Relaxed structures: Ia-3 La2O3(110) on Pnma GdScO3(001)

1 cell of La2O3(110) on 2 of GdScO3(001), with [1-1-1] along [110]; the film is strained by +1.3% and −1.3% in the plane and +0.0% along its normal. The learned potential PET-MAD placed the film on the substrate, for up to three pairs of terminations. DFT then relaxed up to 6 Å on each side of the interface, with the rest of the substrate held and the rest of the film rigid, and the same atoms of each slab alone.

The interface (28 Gd, 40 La, 144 O and 28 Sc atoms), relaxed in r2SCAN+rVV10:
240
Lattice="5.7402 7.9097 0 -5.7402 7.9097 0 0 0 51.2" pbc="T T F"
O 2.091 3.765 6.884
O -3.645 8.096 6.889
O 2.095 8.096 6.889
O 2.091 11.675 6.884
O 0.332 5.931 7.144
O 0.332 13.841 7.144
Gd -2.65 9.889 7.615
Gd 3.09 9.889 7.615
Sc 0.225 3.996 7.66
Gd -3.134 5.934 7.664
Gd 2.606 5.934 7.664
Sc -5.515 7.867 7.666
Sc 0.225 7.867 7.666
Sc 0.225 11.906 7.66
O -0.372 1.976 7.935
O -0.372 9.886 7.935
O -1.661 4.5 8.729
O -1.657 7.359 8.73
O 4.083 7.359 8.73
O -1.661 12.41 8.729
O 1.089 4.39 9.417
O -4.645 7.461 9.415
O 1.095 7.461 9.415
O 1.089 12.3 9.417
O -3.209 9.886 9.685
O 2.531 9.886 9.685
Gd -0.365 5.927 10.197
Gd -0.365 13.837 10.197
Sc -2.831 3.97 10.358
Sc -2.829 7.892 10.359
Sc 2.911 7.892 10.359
Sc -2.831 11.88 10.358
Gd 0.374 1.979 10.472
Gd 0.374 9.889 10.472
O -2.533 5.932 11.063
O 3.208 5.932 11.063
O -1.118 3.38 11.401
O -1.118 8.488 11.402
O 4.622 8.488 11.402
O -1.118 11.29 11.401
O 1.757 3.443 12.016
O -3.984 8.422 12.016
O 1.757 8.422 12.016
O 1.757 11.352 12.016
O 0.299 5.932 12.377
O 0.299 13.842 12.377
Gd -2.512 9.887 12.957
Gd 3.228 9.887 12.957
Sc 0 0 13.057
Sc 0 3.955 13.057
Sc 0 7.91 13.057
Sc 0 11.864 13.057
Gd -3.228 5.932 13.157
Gd 2.512 5.932 13.157
O -0.299 1.977 13.737
O -0.299 9.887 13.737
O -1.757 4.467 14.098
O -1.757 7.398 14.098
O 3.983 7.398 14.098
O -1.757 12.376 14.098
O 1.113 4.467 14.742
O -4.627 7.398 14.742
O 1.113 7.398 14.742
O 1.113 12.376 14.742
O -3.17 9.887 15.103
O 2.571 9.887 15.103
Gd -0.358 5.932 15.683
Gd -0.358 13.842 15.683
Sc -2.87 3.955 15.783
Sc 2.87 3.955 15.783
Sc -2.87 7.91 15.783
Sc 2.87 7.91 15.783
Gd 0.358 1.977 15.882
Gd 0.358 9.887 15.882
O -2.571 5.932 16.463
O 3.17 5.932 16.463
O -1.113 3.443 16.824
O -1.113 8.422 16.824
O 4.627 8.422 16.824
O -1.113 11.353 16.824
O 1.757 3.443 17.467
O -3.984 8.422 17.467
O 1.757 8.422 17.467
O 1.757 11.352 17.467
O 0.299 5.932 17.828
O 0.299 13.842 17.828
Gd -2.512 9.887 18.409
Gd 3.228 9.887 18.409
Sc 0 0 18.508
Sc 0 3.955 18.508
Sc 0 7.91 18.508
Sc 0 11.864 18.508
Gd -3.228 5.932 18.608
Gd 2.512 5.932 18.608
O -0.299 1.977 19.188
O -0.299 9.887 19.188
O -1.757 4.467 19.549
O -1.757 7.398 19.549
O 3.983 7.398 19.549
O -1.757 12.376 19.549
O 1.166 7.336 20.115
O 1.152 12.428 20.145
O 1.123 4.443 20.195
O -4.621 7.429 20.235
O -3.123 9.89 20.584
O 2.559 9.896 20.601
Gd -0.375 5.95 21.107
Sc 2.84 7.884 21.161
Sc 2.829 11.893 21.192
Gd -0.381 13.819 21.163
Gd 0.414 1.976 21.34
Sc -2.849 7.929 21.308
Gd 0.331 9.896 21.341
Sc -2.847 11.864 21.272
O 3.135 5.975 21.929
O -2.593 5.89 21.999
O -0.913 8.142 21.973
O -0.94 11.614 22.046
O -1.146 3.449 22.226
O 4.651 8.345 22.215
O 1.722 3.497 22.902
O 1.723 8.393 22.89
O -3.866 8.492 23.009
O 1.734 11.363 22.978
O 0.254 5.911 23.403
O 0.309 13.8 23.472
Gd 3.324 9.84 23.607
Sc -0.3 7.883 23.847
Sc -0.028 3.96 23.886
Sc -5.615 7.878 23.884
Sc -0.249 11.808 23.941
Gd 2.481 6.331 24.046
Gd -3.218 5.539 24.11
O -0.066 1.96 24.207
O -0.876 9.85 24.294
Gd -3.148 10.189 24.57
O -1.989 12.481 24.867
O -1.833 3.956 25.031
O 3.957 7.84 24.988
O -1.844 7.102 25.057
O 0.971 7.631 25.521
O 0.952 3.862 25.907
O -4.872 7.727 25.877
O 0.741 11.995 25.873
La -0.441 5.898 26.422
La -0.549 1.847 26.471
La -0.704 13.854 26.451
La -0.24 9.556 26.601
O -2.506 9.879 26.836
La -3.364 7.766 27.845
O 3.44 9.837 27.948
O -2.128 5.645 27.987
O 3.213 5.944 28.05
O -0.385 7.662 27.973
La 2.096 11.873 28.121
La 2.216 3.715 28.185
O 0.769 1.692 28.372
O 0.62 13.872 28.422
La 2.039 7.973 28.56
O 0.634 10.195 28.694
O 0.66 4.196 29.982
O -2.043 11.602 30.043
La -0.814 2.169 30.071
O -2.544 7.964 30.09
La -1.084 5.958 30.169
La -1.025 13.779 30.216
O 3.67 8.015 30.325
O -2.438 3.867 30.354
O 0.679 7.525 30.511
La -0.75 9.583 30.477
O 0.654 13.885 31.931
O 0.524 1.798 32.022
La 2.111 3.728 32.005
La -3.614 7.899 32.238
La 2.126 7.896 32.239
O 0.935 10.024 32.15
O 3.32 5.768 32.326
O -2.014 6.088 32.457
O -2.141 9.817 32.544
La 2.138 12.071 32.473
La -0.741 14.045 34.009
O 0.954 4.044 34.095
O 0.548 7.687 34.078
La -0.418 1.958 34.244
O 3.597 8.196 34.166
La -0.426 9.871 34.24
O -2.138 3.639 34.316
O -4.789 7.801 34.392
O 0.548 12.063 34.406
La -0.749 5.703 34.475
O -2.142 9.938 35.94
O 3.73 5.757 36.029
La 2.13 7.677 36.008
La 2.124 3.943 36.246
O -2.421 6.073 36.16
La 2.125 11.858 36.246
O 0.94 9.728 36.333
O 0.52 2.129 36.46
O 0.653 5.858 36.55
La -3.619 8.121 36.481
La -0.74 10.094 38.014
O -2.035 3.733 38.083
O 3.3 7.991 38.099
La -1.062 5.927 38.249
O 0.651 12.158 38.174
La -1.075 13.837 38.247
O -5.089 7.597 38.324
O -2.038 8.111 38.413
O -2.437 11.753 38.397
La -0.748 1.751 38.481
O 0.662 5.953 39.923
O 0.537 9.704 40
La 2.114 11.633 40.005
O 0.923 2.12 40.181
La -3.638 7.892 40.226
La 2.136 7.907 40.228
O -2.444 5.768 40.3
La 2.125 4.165 40.436
O 3.721 6.081 40.473
O 3.618 9.816 40.538
La -0.794 6.12 42.004
O -5.186 7.683 42.115
O -2.159 8.174 42.113
O 0.872 11.962 42.053
La -0.475 9.875 42.208
La -0.437 1.951 42.328
O 0.932 7.825 42.357
O -2.207 11.574 42.4
O 0.588 4.166 42.461
La -0.83 13.684 42.613
O -2.128 5.672 43.823
O 3.437 9.797 43.754
La -3.644 7.598 43.926
La 2.095 3.925 44.126
O 3.024 6.079 44.123
La 2.026 11.868 44.072
O 1.247 1.849 44.201
La 2.01 8.193 44.335
O 0.52 9.972 44.31
O 0.705 13.742 44.381

The strained slab of Ia-3 La2O3(110) alone (40 La and 60 O atoms), relaxed in r2SCAN+rVV10:
100
Lattice="5.7402 7.9097 0 -5.7402 7.9097 0 0 0 32" pbc="T T F"
La -0.736 6.194 6.872
O -5.459 7.744 6.941
O 0.953 11.861 6.917
O -2.01 8.135 7.035
La -0.417 1.96 7.098
La -0.378 9.866 7.089
O 0.344 4.138 7.164
O 0.838 7.668 7.286
La -0.651 13.518 7.283
O -1.928 11.484 7.386
La -3.619 7.701 8.634
O 3.616 9.909 8.604
O -2.003 5.759 8.733
La 2.116 4.003 8.881
O 3.354 6.075 8.895
La 2.137 11.833 8.95
O 0.89 1.852 8.987
La 2.132 8.079 9.224
O 0.552 10.014 9.23
O 0.646 13.717 9.241
La -0.736 2.196 10.77
O -2.49 8 10.797
O -2.067 11.644 10.819
O 0.622 4.245 10.91
La -1.091 5.929 10.979
La -1.076 13.809 10.984
O -2.425 3.825 11.132
O 0.639 7.578 11.063
O 3.714 8.112 11.153
La -0.779 9.658 11.204
La 2.1 3.729 12.741
O 0.643 13.886 12.668
O 0.514 1.799 12.758
O 0.924 10.024 12.887
La -3.625 7.9 12.974
La 2.115 7.897 12.975
O 3.31 5.769 13.062
O -2.025 6.089 13.193
La 2.128 12.071 13.209
O -2.152 9.818 13.28
La -0.751 14.045 14.746
O 0.943 4.045 14.831
O 0.537 7.687 14.815
O 3.587 8.196 14.902
La -0.428 1.959 14.98
La -0.437 9.871 14.976
O -2.149 3.64 15.053
O -4.8 7.801 15.129
O 0.537 12.063 15.142
La -0.76 5.704 15.211
La 2.12 7.677 16.745
O -2.152 9.939 16.676
O 3.719 5.758 16.765
O -2.431 6.073 16.896
La 2.113 3.944 16.983
La 2.115 11.859 16.982
O 0.929 9.729 17.07
O 0.51 2.13 17.197
La -3.63 8.122 17.217
O 0.643 5.859 17.286
O -2.046 3.734 18.82
O 3.289 7.991 18.836
La -0.75 10.095 18.75
O 0.641 12.158 18.91
La -1.072 5.928 18.985
La -1.086 13.837 18.984
O -5.099 7.597 19.06
O -2.049 8.112 19.149
O -2.447 11.754 19.133
La -0.758 1.752 19.217
O 0.651 5.954 20.659
O 0.526 9.704 20.737
La 2.103 11.634 20.741
O 0.912 2.12 20.917
O -2.455 5.768 21.037
La -3.649 7.892 20.962
La 2.125 7.907 20.964
La 2.115 4.165 21.173
O 3.711 6.082 21.209
O 3.607 9.817 21.274
La -0.805 6.121 22.74
O -2.17 8.174 22.85
O 0.861 11.962 22.789
O -5.197 7.683 22.851
La -0.485 9.876 22.945
La -0.448 1.951 23.065
O 0.921 7.826 23.094
O -2.217 11.575 23.136
O 0.578 4.166 23.197
La -0.841 13.684 23.349
O 3.426 9.797 24.49
O -2.139 5.672 24.559
La -3.654 7.599 24.663
La 2.015 11.869 24.808
O 1.236 1.85 24.937
La 2.084 3.926 24.862
O 3.013 6.079 24.86
O 0.51 9.973 25.047
La 2 8.194 25.071
O 0.695 13.742 25.118

The interface (28 Gd, 40 La, 144 O and 28 Sc atoms), relaxed in r2SCAN+rVV10:
240
Lattice="5.7402 7.9097 0 -5.7402 7.9097 0 0 0 51.2" pbc="T T F"
O 2.091 3.765 6.551
O -3.645 8.096 6.557
O 2.095 8.096 6.557
O 2.091 11.675 6.551
O 0.332 5.931 6.812
O 0.332 13.841 6.812
Sc 0.225 3.996 7.327
Gd -3.134 5.934 7.331
Gd 2.606 5.934 7.331
Sc -5.515 7.867 7.333
Sc 0.225 7.867 7.333
Gd -2.65 9.889 7.283
Gd 3.09 9.889 7.283
Sc 0.225 11.906 7.327
O -0.372 1.976 7.603
O -0.372 9.886 7.603
O -1.661 4.5 8.396
O -1.657 7.359 8.398
O 4.083 7.359 8.398
O -1.661 12.41 8.396
O 1.089 4.39 9.085
O -4.645 7.461 9.083
O 1.095 7.461 9.083
O 1.089 12.3 9.085
O -3.209 9.886 9.353
O 2.531 9.886 9.353
Gd -0.365 5.927 9.864
Gd -0.365 13.837 9.864
Sc -2.831 3.97 10.026
Sc -2.829 7.892 10.027
Sc 2.911 7.892 10.027
Sc -2.831 11.88 10.026
Gd 0.374 1.979 10.139
Gd 0.374 9.889 10.139
O -2.533 5.932 10.731
O 3.208 5.932 10.731
O -1.118 3.38 11.069
O -1.118 8.488 11.069
O 4.622 8.488 11.069
O -1.118 11.29 11.069
O 1.757 3.443 11.684
O -3.984 8.422 11.684
O 1.757 8.422 11.684
O 1.757 11.352 11.684
O 0.299 5.932 12.044
O 0.299 13.842 12.044
Gd -2.512 9.887 12.625
Gd 3.228 9.887 12.625
Sc 0 0 12.725
Sc 0 3.955 12.725
Sc 0 7.91 12.725
Sc 0 11.864 12.725
Gd -3.228 5.932 12.824
Gd 2.512 5.932 12.824
O -0.299 1.977 13.405
O -0.299 9.887 13.405
O -1.757 4.467 13.766
O -1.757 7.398 13.766
O 3.983 7.398 13.766
O -1.757 12.376 13.766
O 1.113 4.467 14.409
O -4.627 7.398 14.409
O 1.113 7.398 14.409
O 1.113 12.376 14.409
O -3.17 9.887 14.77
O 2.571 9.887 14.77
Gd -0.358 5.932 15.351
Gd -0.358 13.842 15.351
Gd 0.358 1.977 15.55
Sc -2.87 3.955 15.45
Sc 2.87 3.955 15.45
Sc -2.87 7.91 15.45
Sc 2.87 7.91 15.45
Gd 0.358 9.887 15.55
O -2.571 5.932 16.13
O 3.17 5.932 16.13
O -1.113 3.443 16.491
O -1.113 8.422 16.491
O 4.627 8.422 16.491
O -1.113 11.353 16.491
O 1.757 3.443 17.135
O -3.984 8.422 17.135
O 1.757 8.422 17.135
O 1.757 11.352 17.135
O 0.299 5.932 17.496
O 0.299 13.842 17.496
Gd -2.512 9.887 18.076
Gd 3.228 9.887 18.076
Sc 0 0 18.176
Sc 0 3.955 18.176
Sc 0 7.91 18.176
Sc 0 11.864 18.176
Gd -3.228 5.932 18.275
Gd 2.512 5.932 18.275
O -0.299 1.977 18.856
O -0.299 9.887 18.856
O -1.757 4.467 19.217
O -1.757 7.398 19.217
O 3.983 7.398 19.217
O -1.757 12.376 19.217
O 1.15 4.48 19.829
O -4.587 7.38 19.837
O 1.15 7.398 19.837
O 1.148 12.373 19.851
O -3.161 9.874 20.244
O 2.59 9.902 20.253
Gd -0.389 5.934 20.78
Gd -0.368 13.841 20.782
Sc -2.886 7.891 20.95
Sc 2.859 7.953 20.896
Sc -2.884 11.824 20.882
Gd 0.386 1.964 20.98
Gd 0.399 9.908 20.964
Sc 2.856 11.881 20.966
O 3.149 5.932 21.508
O -2.578 5.932 21.64
O -0.976 3.622 21.721
O 4.747 8.214 21.728
O -0.967 8.259 21.698
O -0.985 11.553 21.714
O 1.705 3.481 22.61
O -4.078 8.436 22.611
O 1.73 8.391 22.66
O 1.694 11.347 22.686
O 0.295 5.942 23.189
O 0.291 13.834 23.204
Sc -0.178 3.9 23.467
Gd 2.539 5.944 23.541
Sc 5.546 7.934 23.469
Sc -0.194 7.992 23.453
Sc -0.217 11.822 23.465
Gd -3.192 5.896 23.888
Gd -2.871 9.869 23.987
O -0.382 1.949 24.116
Gd 2.985 9.889 24.074
O -0.47 9.92 24.159
O -1.932 4.158 24.443
O -1.986 7.689 24.356
O -2.065 12.153 24.437
O 3.73 7.606 24.471
O -3.226 9.808 26.182
O -3.256 5.943 26.262
O 2.883 9.912 26.308
La -1.676 7.827 26.729
La -1.564 11.566 26.689
La 4.054 7.833 26.822
La -1.763 4.168 26.86
O -0.213 6.013 26.955
O -0.661 13.664 27.013
O -0.443 9.732 27.429
La 1.168 13.999 28.378
O 2.803 3.986 28.532
O 2.464 7.63 28.471
O 5.525 8.205 28.599
La 1.482 9.808 28.625
La -4.236 9.857 28.583
O -0.24 3.565 28.736
O 2.462 11.996 28.737
O -2.926 7.784 28.773
La 1.107 5.649 28.856
O -0.202 9.905 30.411
O -0.1 13.617 30.444
La 4.049 7.616 30.457
La -1.703 3.886 30.648
O -0.546 6.028 30.56
O 2.851 9.671 30.732
La -1.706 11.805 30.679
O -3.326 9.993 30.841
La -1.716 8.095 30.877
O 2.564 5.825 30.974
La 1.167 10.05 32.423
O -0.129 3.69 32.492
O 5.207 7.947 32.509
O 2.558 12.114 32.583
La 0.845 5.884 32.658
O -3.182 7.553 32.733
La 0.832 13.793 32.656
O -0.131 8.068 32.822
O -0.53 11.71 32.806
La 1.159 1.708 32.89
La -1.723 3.684 34.427
O 2.56 5.932 34.353
O 2.431 9.664 34.444
O -2.899 9.98 34.572
O -0.513 5.724 34.748
La -1.708 7.853 34.661
La 4.032 7.856 34.66
La -1.695 12.027 34.895
O -0.107 13.954 34.879
O -0.234 1.864 34.966
La 1.166 6.091 36.431
O -2.88 4.001 36.517
O -3.286 7.643 36.501
O -0.236 8.152 36.588
La -4.26 9.827 36.662
La 1.489 9.824 36.666
O -0.231 11.505 36.739
O 2.455 4.11 36.828
O 2.857 7.757 36.815
La 1.158 13.569 36.897
O -0.235 1.985 38.362
La -1.703 7.633 38.431
O -0.104 5.713 38.451
O -0.514 13.938 38.582
La -1.71 3.9 38.669
La -1.708 11.815 38.668
O -2.894 9.684 38.755
La 4.028 8.078 38.903
O 2.427 9.995 38.883
O -3.18 5.815 38.972
La 1.14 2.137 40.428
O -0.503 7.974 40.497
O -0.109 11.597 40.484
O 2.556 4.22 40.562
La 0.84 5.877 40.644
La 0.852 13.81 40.647
O 2.546 7.559 40.717
O -0.563 3.805 40.831
O 5.59 8.066 40.823
La 1.182 9.614 40.852
O -3.178 5.99 42.372
O -3.271 9.698 42.379
La -1.693 11.639 42.404
O 2.798 9.943 42.638
La 4.029 7.788 42.743
La -1.684 7.879 42.663
O -0.456 13.626 42.732
O -0.087 6.041 42.88
La -1.699 4.094 42.974
O -0.201 9.805 43.04
O -0.041 0.309 44.242
O 2.751 4.133 44.313
La -4.466 6.191 44.342
O 2.251 7.664 44.484
La -4.227 9.844 44.497
La 1.492 9.849 44.549
O -0.125 3.667 44.584
O -2.865 7.851 44.688
O 2.191 11.964 44.686
La 1.171 5.615 44.76

The strained slab of Ia-3 La2O3(110) alone (40 La and 60 O atoms), relaxed in r2SCAN+rVV10:
100
Lattice="5.7402 7.9097 0 -5.7402 7.9097 0 0 0 32" pbc="T T F"
O -3.129 5.987 6.834
O -3.322 9.747 6.895
La -1.822 11.524 6.92
La -1.818 7.859 7.134
La 3.98 7.869 7.134
O 3.146 9.958 7.064
O -0.816 13.623 7.173
La -1.756 4.214 7.306
O -0.256 6.133 7.415
O -0.421 9.919 7.491
La 1.074 13.969 8.63
O 2.464 7.646 8.795
O 2.819 3.982 8.877
O 5.433 8.144 8.853
La 1.472 9.855 8.917
La -4.312 9.848 9.017
O -0.268 3.638 9.13
O 2.442 12.04 9.12
La 1.093 5.68 9.245
O -2.96 7.772 9.167
O -0.236 9.902 10.712
La 4.018 7.634 10.798
O -0.123 13.637 10.781
O -0.553 6.045 10.95
La -1.75 3.921 11.024
La -1.711 11.814 11.018
O 2.817 9.691 11.073
La -1.744 8.097 11.249
O -3.328 10.015 11.242
O 2.551 5.853 11.326
O -0.154 3.698 12.85
La 1.141 10.059 12.78
O 5.181 7.956 12.866
O 2.532 12.122 12.941
La 0.819 5.892 13.016
La 0.806 13.801 13.014
O -3.208 7.561 13.091
La 1.133 1.716 13.248
O -0.157 8.076 13.179
O -0.556 11.718 13.164
O 2.535 5.94 14.711
La -1.748 3.693 14.785
O 2.405 9.673 14.802
O -2.924 9.988 14.93
La -1.733 7.861 15.018
La 4.007 7.864 15.018
O -0.539 5.733 15.105
O -0.133 13.963 15.237
O -0.26 1.872 15.324
La -1.721 12.035 15.253
La 1.14 6.1 16.789
O -2.906 4.009 16.874
O -3.311 7.652 16.858
O -0.262 8.16 16.945
La -4.286 9.835 17.02
La 1.463 9.833 17.024
O -0.257 11.514 17.096
O 2.429 4.118 17.185
O 2.832 7.765 17.172
La 1.132 13.577 17.255
O -0.261 1.993 18.72
O -0.129 5.721 18.808
La -1.729 7.642 18.788
O -0.54 13.947 18.939
La -1.736 3.908 19.026
La -1.734 11.823 19.026
O -2.919 9.693 19.113
O 2.401 10.003 19.24
O -3.206 5.823 19.33
La 4.002 8.086 19.261
La 1.114 2.145 20.786
O -0.135 11.605 20.841
O 2.53 4.228 20.919
O -0.529 7.983 20.854
La 0.814 5.885 21.001
La 0.826 13.818 21.005
O 2.52 7.567 21.074
O -0.589 3.814 21.188
O 5.564 8.074 21.181
La 1.156 9.622 21.209
O -3.203 5.998 22.73
O -3.296 9.707 22.737
La -1.718 11.648 22.762
La -1.71 7.887 23.021
O 2.772 9.951 22.995
La 4.003 7.796 23.101
O -0.481 13.634 23.09
O -0.113 6.05 23.238
La -1.725 4.102 23.332
O -0.227 9.814 23.398
O -0.066 0.317 24.6
O 2.725 4.141 24.671
La -4.492 6.199 24.7
O 2.226 7.672 24.841
O -0.151 3.676 24.942
La -4.252 9.852 24.855
La 1.466 9.857 24.907
O -2.891 7.859 25.046
O 2.165 11.972 25.044
La 1.145 5.623 25.117
